Relaxed structures: P21/c Ag2SiS3(001) on P21/c TaON(11-1)

2 cells of Ag2SiS3(001) on 2 of TaON(11-1), with [010] along [101]; the film is strained by −0.5% and −4.2% in the plane and +3.2% along its normal. The learned potential PET-MAD placed the film on the substrate, for up to three pairs of terminations. DFT then relaxed up to 6 Å on each side of the interface, with the rest of the substrate held and the rest of the film rigid, and the same atoms of each slab alone.

The interface (32 Ag, 48 N, 48 O, 48 S, 16 Si and 48 Ta atoms), relaxed in r2SCAN+rVV10:
240
Lattice="6.5438 0 0 -0.3362 12.6887 0 0 0 56" pbc="T T F"
O 4.089 2.143 7.264
O 0.649 8.487 7.264
N 1.186 1.317 7.562
N 5.754 4.385 7.606
N 4.29 7.661 7.562
N 2.314 10.729 7.606
O 5.665 0.135 8.02
Ta 5.869 2.36 8.031
O 2.225 6.479 8.02
Ta 2.429 8.705 8.031
O 2.901 4.214 8.313
Ta 4.271 5.789 8.274
O 6.005 10.558 8.313
Ta 0.831 12.133 8.274
Ta 2.66 2.187 8.609
Ta 0.931 5.063 8.578
Ta 5.764 8.532 8.609
Ta 4.035 11.407 8.578
N 3.007 0.143 9.043
N 6.111 6.487 9.043
N 0.81 3.153 9.281
N 3.914 9.498 9.281
O 4.774 2.341 9.629
O 1.334 8.686 9.629
O 3.967 6.031 10.205
O 0.528 12.375 10.205
N 1.282 5.365 10.594
N 4.386 11.709 10.594
N 2.562 2.02 10.779
N 5.666 8.365 10.779
Ta 5.969 6.264 11.084
Ta 2.529 12.609 11.084
Ta 1.175 3.397 11.325
O 5.7 4.272 11.294
Ta 4.279 9.741 11.325
O 2.26 10.617 11.294
O 6.407 1.862 11.637
Ta 4.399 2.723 11.551
O 2.967 8.206 11.637
Ta 0.959 9.067 11.551
Ta 2.67 6.247 11.824
Ta 5.774 12.591 11.824
N 3.019 4.136 12.08
N 6.123 10.48 12.08
N 4.255 0.787 12.307
N 0.815 7.132 12.307
O 1.554 0.071 12.639
O 4.658 6.415 12.639
O 0.877 3.72 13.311
O 3.981 10.065 13.311
N 4.733 3.007 13.645
N 1.293 9.351 13.645
N 2.523 6.002 13.876
N 5.626 12.346 13.876
Ta 2.867 3.895 14.133
Ta 5.971 10.239 14.133
Ta 4.587 1.079 14.406
O 2.597 1.918 14.363
Ta 1.147 7.424 14.406
O 5.701 8.262 14.363
Ta 1.284 0.358 14.608
Ta 4.388 6.702 14.608
O 6.378 5.863 14.651
O 2.938 12.207 14.651
Ta 6.108 3.886 14.882
Ta 2.668 10.23 14.882
N 6.453 1.779 15.139
N 3.013 8.124 15.139
N 4.243 4.774 15.369
N 0.803 11.119 15.369
O 1.554 4.061 15.703
O 4.658 10.405 15.703
O 4.317 1.366 16.376
O 0.877 7.71 16.376
N 1.629 0.652 16.71
N 4.733 6.997 16.71
N 5.963 3.648 16.941
N 2.523 9.992 16.941
Ta 6.307 1.541 17.198
Ta 2.867 7.885 17.198
O 2.597 5.908 17.428
O 5.701 12.252 17.428
Ta 4.587 5.069 17.471
Ta 1.147 11.414 17.471
O 3.274 3.509 17.716
Ta 1.284 4.348 17.673
O -0.166 9.853 17.716
Ta 4.388 10.692 17.673
Ta 3.004 1.532 17.947
Ta 6.108 7.876 17.947
N -0.091 5.769 18.204
N 3.013 12.114 18.204
N 1.139 2.42 18.434
N 4.243 8.765 18.434
O 4.994 1.707 18.768
O 1.554 8.051 18.768
O 4.317 5.356 19.441
O 0.877 11.701 19.441
N 1.628 4.644 19.776
N 4.726 10.992 19.762
N 2.855 1.296 20.008
N 5.962 7.623 20.003
Ta 2.867 11.875 20.247
Ta 6.312 5.526 20.25
O 2.57 9.91 20.443
O 6.019 3.566 20.467
Ta 4.58 9.05 20.504
Ta 1.473 2.708 20.555
Ta 1.264 8.362 20.747
O 0.173 1.159 20.786
Ta 4.71 2.026 20.767
O 3.271 7.49 20.773
Ta 3.011 5.502 21.008
Ta 6.113 11.854 20.991
N 3.319 3.406 21.314
N -0.119 9.755 21.269
N 4.589 0.067 21.479
N 1.147 6.395 21.509
O 1.561 12.074 21.85
O 5.016 5.72 21.863
O 4.223 9.403 22.416
O 1.119 3.053 22.511
N 5.093 2.271 22.849
N 1.614 8.619 22.787
N 5.975 11.627 23.023
N 2.869 5.289 23.056
Ta 6.28 9.58 23.411
Ta 4.922 0.353 23.487
Ta 3.19 3.222 23.465
Ta 1.482 6.683 23.506
O 2.969 1.173 23.724
O 6.055 7.547 23.691
Ta 4.718 5.966 23.789
Ta 1.28 12.283 23.795
O 3.283 11.559 23.88
Ta 3.036 9.455 23.983
O 0.214 5.292 24.102
Ta -0.004 3.07 24.181
N 3.219 7.427 24.45
N 0.13 0.98 24.499
N 4.682 4.119 24.509
N 1.216 10.426 24.51
O 1.839 3.268 24.834
O 4.868 9.664 24.759
Ag 5.541 0.456 26.375
Ag 4.243 7.436 26.532
S 2.981 12.122 26.812
S 6.042 3.043 27.001
S 6.282 8.7 27.064
S 2.812 5.432 27.196
Ag 4.633 10.433 27.203
Ag 5.252 5.205 27.907
S 2.754 2.396 28.313
Si 2.64 0.268 28.628
Si 0.616 2.255 28.615
S 0.47 0.078 28.66
S 2.582 8.554 28.775
Si 2.455 6.378 28.995
Si 0.423 8.391 29.004
S 0.336 6.299 29.507
Ag 4.157 3.446 30.107
Ag 3.927 10.091 30.195
S 0.054 3.011 30.501
S 3.144 12.421 30.478
S -0.248 9.55 30.611
S 3.557 5.819 30.684
Ag 5.133 1.239 31.792
Ag 4.965 7.583 31.792
Ag 1.769 4.481 31.873
Ag 1.601 10.825 31.873
S 3.242 2.592 32.988
S 0.18 6.117 33.024
S 3.074 8.936 32.988
S 0.012 12.462 33.024
Ag 0.844 2.165 33.538
Ag 0.676 8.509 33.538
S 3.634 5.687 34.469
S 3.466 12.031 34.469
Si 3.786 3.546 34.768
Si 5.779 5.574 34.806
Si 3.618 9.89 34.768
Si 5.611 11.918 34.806
S 5.931 3.433 35.106
S 5.763 9.777 35.106
Ag 2.345 0.609 36.036
Ag 2.177 6.954 36.036
S 2.84 3 36.548
S 2.672 9.344 36.548
S 6.493 0.185 36.586
S 6.325 6.529 36.586
Ag 1.243 4.631 37.698
Ag 1.075 10.975 37.698
Ag 4.599 1.545 37.784
Ag 4.431 7.889 37.784
S 6.112 3.172 39
S 3.053 6.004 38.957
S 5.944 9.517 39
S 2.885 12.349 38.957
Ag 5.452 5.536 39.433
Ag 5.284 11.88 39.433
S 2.7 2.771 40.419
S 2.532 9.115 40.419
Si 2.617 0.631 40.716
Si 2.449 6.975 40.716
Si 0.562 2.609 40.754
Si 0.394 8.953 40.754
S 0.478 0.47 41.051
S 0.31 6.814 41.051
Ag 4.098 4.056 42.034
Ag 3.93 10.4 42.034
S 3.606 0.071 42.475
S -0.046 3.582 42.51
S 3.438 6.416 42.475
S -0.215 9.926 42.51
Ag 5.12 1.709 43.69
Ag 4.952 8.053 43.69
Ag 1.757 4.951 43.771
Ag 1.589 11.295 43.771
S 0.343 0.243 44.902
S 0.175 6.587 44.902
S 3.231 3.065 44.967
S 3.063 9.409 44.967
Ag 0.809 2.653 45.329
Ag 0.641 8.998 45.329
S 3.66 6.168 46.383
S 3.492 12.512 46.383
Si 3.807 4.039 46.74
Si 5.801 6.055 46.709
Si 3.639 10.383 46.74
Si 5.633 12.399 46.709
S 5.956 3.892 46.947
S 5.788 10.236 46.947
Ag 2.253 1.304 47.687
Ag 2.085 7.649 47.687
S 6.518 0.61 48.518
S 6.349 6.955 48.518
S 3.067 3.463 48.61
S 2.899 9.808 48.61
Ag 1.333 5.084 48.745
Ag 1.165 11.428 48.745

The strained slab of P21/c Ag2SiS3(001) alone (32 Ag, 48 S and 16 Si atoms), relaxed in r2SCAN+rVV10:
96
Lattice="6.5438 0 0 -0.3362 12.6887 0 0 0 35.84" pbc="T T F"
Ag 4.731 1.043 6.913
Ag 4.562 7.387 6.912
S 6.386 2.74 7.091
S 6.217 9.085 7.091
S 3.037 5.516 7.181
S 2.869 11.861 7.181
Ag 5.339 4.822 7.925
Ag 5.17 11.167 7.925
S 2.764 2.268 8.749
S 2.595 8.612 8.749
Si 0.604 2.128 8.948
Si 0.436 8.472 8.948
Si 2.655 0.103 8.979
Si 2.487 6.447 8.978
S 0.341 6.333 9.301
S 0.173 12.677 9.301
Ag 4.115 3.534 10.403
Ag 3.947 9.878 10.402
S -0.008 3.094 10.718
S -0.176 9.438 10.718
S 3.464 5.912 10.758
S 3.296 12.257 10.758
Ag 5.147 1.207 11.95
Ag 1.783 4.449 12.031
Ag 4.979 7.552 11.95
Ag 1.615 10.794 12.031
S 3.256 2.56 13.146
S 3.088 8.904 13.146
S 0.194 6.086 13.182
S 0.026 12.43 13.182
Ag 0.858 2.133 13.697
Ag 0.69 8.477 13.697
S 3.647 5.655 14.628
S 3.479 12 14.628
Si 3.8 3.515 14.927
Si 3.632 9.859 14.927
Si 5.793 5.542 14.965
Si 5.625 11.886 14.965
S 5.945 3.402 15.264
S 5.777 9.746 15.264
Ag 2.359 0.578 16.195
Ag 2.191 6.922 16.195
S 6.507 0.153 16.744
S 2.854 2.968 16.706
S 6.339 6.497 16.744
S 2.686 9.313 16.706
Ag 4.613 1.513 17.942
Ag 1.257 4.599 17.856
Ag 4.445 7.858 17.942
Ag 1.089 10.944 17.856
S 3.067 5.973 19.115
S 2.899 12.317 19.115
S 6.126 3.141 19.159
S 5.958 9.485 19.159
Ag 5.466 5.504 19.591
Ag 5.298 11.849 19.591
S 2.714 2.74 20.577
S 2.546 9.084 20.577
Si 2.631 0.599 20.875
Si 0.576 2.577 20.913
Si 2.463 6.944 20.875
Si 0.408 8.921 20.913
S 0.492 0.438 21.209
S 0.324 6.782 21.209
Ag 4.112 4.025 22.192
Ag 3.944 10.369 22.192
S 3.62 0.04 22.634
S 3.452 6.384 22.634
S -0.033 3.55 22.668
S -0.201 9.895 22.668
Ag 5.134 1.677 23.849
Ag 4.966 8.021 23.849
Ag 1.771 4.919 23.93
Ag 1.603 11.264 23.93
S 0.357 0.212 25.06
S 3.245 3.034 25.125
S 0.189 6.556 25.06
S 3.077 9.378 25.125
Ag 0.823 2.622 25.488
Ag 0.655 8.966 25.488
S 3.674 6.136 26.542
S 3.505 12.48 26.542
Si 3.821 4.007 26.898
Si 5.815 6.023 26.867
Si 3.652 10.351 26.898
Si 5.646 12.368 26.867
S 5.97 3.861 27.106
S 5.802 10.205 27.106
Ag 2.267 1.273 27.845
Ag 2.099 7.617 27.845
S -0.012 0.579 28.676
S -0.18 6.923 28.676
S 3.081 3.432 28.768
S 2.912 9.776 28.768
Ag 1.347 5.052 28.903
Ag 1.179 11.396 28.903

The interface (32 Ag, 48 N, 48 O, 48 S, 16 Si and 48 Ta atoms), relaxed in r2SCAN+rVV10:
240
Lattice="6.5438 0 0 -0.3362 12.6887 0 0 0 56" pbc="T T F"
O 4.089 2.143 7.153
O 0.649 8.487 7.153
N 1.186 1.317 7.451
N 5.754 4.385 7.495
N 4.29 7.661 7.451
N 2.314 10.729 7.495
O 5.665 0.135 7.91
Ta 5.869 2.36 7.92
O 2.225 6.479 7.91
Ta 2.429 8.705 7.92
O 2.901 4.214 8.202
Ta 4.271 5.789 8.163
O 6.005 10.558 8.202
Ta 0.831 12.133 8.163
Ta 2.66 2.187 8.498
Ta 0.931 5.063 8.467
Ta 5.764 8.532 8.498
Ta 4.035 11.407 8.467
N 3.007 0.143 8.933
N 6.111 6.487 8.933
N 0.81 3.153 9.17
N 3.914 9.498 9.17
O 4.774 2.341 9.519
O 1.334 8.686 9.519
O 3.967 6.031 10.094
O 0.528 12.375 10.094
N 1.282 5.365 10.484
N 4.386 11.709 10.484
N 2.562 2.02 10.669
N 5.666 8.365 10.669
Ta 5.969 6.264 10.974
Ta 2.529 12.609 10.974
Ta 1.175 3.397 11.215
O 5.7 4.272 11.184
Ta 4.279 9.741 11.215
O 2.26 10.617 11.184
Ta 4.399 2.723 11.441
Ta 0.959 9.067 11.441
O 6.407 1.862 11.526
O 2.967 8.206 11.526
Ta 2.67 6.247 11.713
Ta 5.774 12.591 11.713
N 3.019 4.136 11.969
N 6.123 10.48 11.969
N 4.255 0.787 12.197
N 0.815 7.132 12.197
O 1.554 0.071 12.528
O 4.658 6.415 12.528
O 0.877 3.72 13.201
O 3.981 10.065 13.201
N 4.733 3.007 13.535
N 1.293 9.351 13.535
N 2.523 6.002 13.765
N 5.626 12.346 13.765
Ta 2.867 3.895 14.022
Ta 5.971 10.239 14.022
Ta 4.587 1.079 14.296
O 2.597 1.918 14.253
Ta 1.147 7.424 14.296
O 5.701 8.262 14.253
Ta 1.284 0.358 14.498
O 6.378 5.863 14.541
Ta 4.388 6.702 14.498
O 2.938 12.207 14.541
Ta 6.108 3.886 14.772
Ta 2.668 10.23 14.772
N 6.453 1.779 15.029
N 3.013 8.124 15.029
N 4.243 4.774 15.259
N 0.803 11.119 15.259
O 1.554 4.061 15.593
O 4.658 10.405 15.593
O 4.317 1.366 16.266
O 0.877 7.71 16.266
N 1.629 0.652 16.6
N 4.733 6.997 16.6
N 5.963 3.648 16.83
N 2.523 9.992 16.83
Ta 6.307 1.541 17.087
Ta 2.867 7.885 17.087
O 2.597 5.908 17.318
O 5.701 12.252 17.318
Ta 4.587 5.069 17.361
Ta 1.147 11.414 17.361
O 3.274 3.509 17.606
Ta 1.284 4.348 17.563
O -0.166 9.853 17.606
Ta 4.388 10.692 17.563
Ta 3.004 1.532 17.837
Ta 6.108 7.876 17.837
N -0.091 5.769 18.093
N 3.013 12.114 18.093
N 1.139 2.42 18.324
N 4.243 8.765 18.324
O 4.994 1.707 18.658
O 1.554 8.051 18.658
O 4.317 5.356 19.331
O 0.877 11.701 19.331
N 1.621 4.655 19.65
N 4.727 10.989 19.663
N 2.854 1.281 19.893
N 5.958 7.632 19.901
Ta 6.307 5.531 20.137
Ta 2.869 11.871 20.137
O 6.008 3.568 20.328
Ta 1.471 2.706 20.391
Ta 4.572 9.053 20.438
O 2.574 9.908 20.35
Ta 4.701 2.028 20.644
O 0.17 1.153 20.674
O 3.275 7.498 20.678
Ta 1.267 8.366 20.656
Ta 3.009 5.504 20.887
Ta 6.113 11.848 20.892
N 3.308 3.415 21.153
N -0.123 9.753 21.182
N 4.587 0.056 21.386
N 1.15 6.399 21.39
O 5.008 5.721 21.755
O 1.577 12.065 21.756
O 1.117 3.087 22.316
O 4.213 9.411 22.386
N 5.036 2.3 22.677
N 1.627 8.619 22.718
N 2.874 5.276 22.928
N 5.965 11.618 22.93
Ta 3.17 3.233 23.305
Ta -0.239 9.579 23.328
Ta 4.924 0.354 23.37
Ta 1.478 6.683 23.386
O 2.942 1.206 23.564
O 6.054 7.537 23.567
Ta 4.719 5.974 23.687
Ta 1.276 12.322 23.676
Ta -0.013 3.061 23.91
O 0.189 5.272 23.913
Ta 3.075 9.359 24.033
O 3.327 11.671 24.047
N 0.126 1.063 24.268
N 4.675 4.073 24.416
N 3.221 7.353 24.352
N 1.244 10.457 24.388
O 1.781 3.292 24.671
O 4.937 9.604 24.721
Ag 4.534 11.087 26.508
Ag 4.646 4.417 26.663
S -0.16 6.159 26.923
S 2.534 9.565 27.011
S -0.273 12.612 27.142
S 2.758 2.895 27.336
Ag 2.027 5.247 27.627
Ag 2.018 11.9 27.804
S 5.769 9.16 28.43
Si 5.725 7.006 28.726
Si 3.623 8.959 28.734
S 5.967 2.819 28.778
Si 5.98 0.652 28.986
S 3.569 6.811 28.979
Si 3.822 2.58 29.09
S 3.858 0.434 29.419
Ag 0.637 10.338 30.117
Ag 0.844 4.178 30.307
S 3.073 9.893 30.539
S 0.112 6.536 30.552
S 0.46 0.035 30.704
S 3.22 3.656 30.787
Ag 1.876 1.748 31.86
Ag 5.056 4.99 31.941
Ag 1.708 8.092 31.86
Ag 4.888 11.335 31.941
S 3.635 0.282 33.092
S -0.015 3.101 33.056
S 3.467 6.627 33.092
S -0.183 9.445 33.056
Ag 4.131 2.674 33.606
Ag 3.963 9.018 33.606
S 0.376 6.196 34.537
S 0.209 12.541 34.537
Si 0.529 4.056 34.836
Si 0.361 10.4 34.836
Si 2.522 6.083 34.874
Si 2.354 12.427 34.874
S 2.674 3.942 35.174
S 2.506 10.287 35.174
Ag 5.632 1.119 36.104
Ag 5.464 7.463 36.104
S 6.127 3.509 36.616
S 5.959 9.854 36.616
S 3.236 0.694 36.654
S 3.068 7.038 36.654
Ag 4.53 5.14 37.765
Ag 4.362 11.485 37.765
Ag 1.342 2.054 37.851
Ag 1.174 8.399 37.851
S 6.508 0.17 39.024
S 6.34 6.514 39.024
S 2.855 3.682 39.068
S 2.687 10.026 39.068
Ag 2.195 6.045 39.5
Ag 2.027 12.39 39.5
S 5.987 3.281 40.487
S 5.819 9.625 40.487
Si 5.904 1.14 40.784
Si 3.849 3.118 40.822
Si 5.736 7.485 40.784
Si 3.681 9.462 40.822
S 3.765 0.979 41.119
S 3.597 7.323 41.119
Ag 0.841 4.565 42.101
Ag 0.673 10.91 42.101
S 0.349 0.581 42.543
S 0.181 6.925 42.543
S 3.24 4.091 42.578
S 3.072 10.435 42.578
Ag 1.863 2.218 43.758
Ag 5.044 5.46 43.839
Ag 1.695 8.562 43.758
Ag 4.875 11.805 43.839
S -0.035 3.557 44.947
S -0.203 9.902 44.947
S 3.628 0.753 45.049
S 3.46 7.098 45.049
Ag 4.095 3.171 45.404
Ag 3.927 9.515 45.404
S 0.529 0.301 46.437
S 0.361 6.646 46.437
Si 0.497 4.508 46.738
Si 0.329 10.853 46.738
Si 2.667 0.181 46.829
Si 2.499 6.526 46.829
S 2.66 4.377 47.006
S 2.492 10.721 47.006
Ag 5.401 1.671 47.76
Ag 5.232 8.015 47.76
S 6.1 3.969 48.528
S 5.932 10.313 48.528
S 3.228 0.906 48.709
S 3.06 7.25 48.709
Ag 1.468 2.506 48.837
Ag 1.3 8.85 48.837

The strained slab of P21/c Ag2SiS3(001) alone (32 Ag, 48 S and 16 Si atoms), relaxed in r2SCAN+rVV10:
96
Lattice="6.5438 0 0 -0.3362 12.6887 0 0 0 35.84" pbc="T T F"
Ag 4.635 4.682 6.875
Ag 4.467 11.027 6.875
S -0.164 6.301 7.071
S -0.333 12.646 7.072
S 2.8 3.128 7.227
S 2.632 9.473 7.226
Ag 1.995 5.411 7.912
Ag 1.827 11.756 7.912
S 5.953 2.841 8.759
S 5.785 9.186 8.758
Si 5.906 0.68 8.932
Si 5.738 7.025 8.932
Si 3.792 2.642 9.011
Si 3.625 8.986 9.011
S 3.764 0.499 9.314
S 3.596 6.843 9.313
Ag 0.801 4.078 10.402
Ag 0.634 10.423 10.4
S 0.339 0.118 10.707
S 0.171 6.463 10.707
S 3.216 3.622 10.78
S 3.048 9.966 10.78
Ag 1.849 1.741 11.954
Ag 5.029 4.983 12.035
Ag 1.681 8.085 11.954
Ag 4.861 11.327 12.035
S -0.042 3.094 13.15
S -0.21 9.438 13.15
S 3.608 0.275 13.186
S 3.44 6.62 13.186
Ag 4.104 2.667 13.7
Ag 3.936 9.011 13.7
S 0.35 6.189 14.631
S 0.182 12.533 14.631
Si 0.502 4.048 14.93
Si 0.334 10.393 14.93
Si 2.495 6.076 14.968
Si 2.327 12.42 14.968
S 2.647 3.935 15.268
S 2.479 10.279 15.268
Ag 5.605 1.111 16.198
Ag 5.437 7.456 16.198
S 3.209 0.687 16.747
S 6.1 3.502 16.709
S 3.041 7.031 16.747
S 5.932 9.846 16.709
Ag 1.316 2.047 17.945
Ag 4.503 5.133 17.859
Ag 1.147 8.391 17.945
Ag 4.335 11.477 17.859
S 6.481 0.162 19.118
S 6.313 6.506 19.118
S 2.829 3.674 19.162
S 2.66 10.018 19.162
Ag 2.169 6.038 19.594
Ag 2 12.382 19.594
S 5.96 3.273 20.58
S 5.792 9.617 20.58
Si 5.878 1.133 20.878
Si 3.822 3.111 20.916
Si 5.709 7.477 20.878
Si 3.654 9.455 20.916
S 3.738 0.972 21.212
S 3.57 7.316 21.212
Ag 0.814 4.558 22.195
Ag 0.646 10.902 22.195
S 0.323 0.573 22.637
S 0.155 6.918 22.637
S 3.213 4.084 22.672
S 3.046 10.428 22.672
Ag 1.837 2.211 23.852
Ag 5.017 5.453 23.933
Ag 1.669 8.555 23.852
Ag 4.849 11.797 23.933
S -0.062 3.55 25.04
S -0.23 9.894 25.04
S 3.601 0.746 25.143
S 3.433 7.09 25.143
Ag 4.068 3.163 25.497
Ag 3.9 9.508 25.497
S 0.502 0.294 26.53
S 0.334 6.638 26.53
Si 0.471 4.501 26.831
Si 0.303 10.845 26.831
Si 2.64 0.174 26.923
Si 2.472 6.518 26.923
S 2.633 4.369 27.099
S 2.465 10.714 27.099
Ag 5.374 1.663 27.854
Ag 5.206 8.008 27.854
S 6.074 3.961 28.622
S 5.906 10.306 28.622
S 3.201 0.899 28.802
S 3.033 7.243 28.802
Ag 1.441 2.498 28.931
Ag 1.273 8.843 28.931
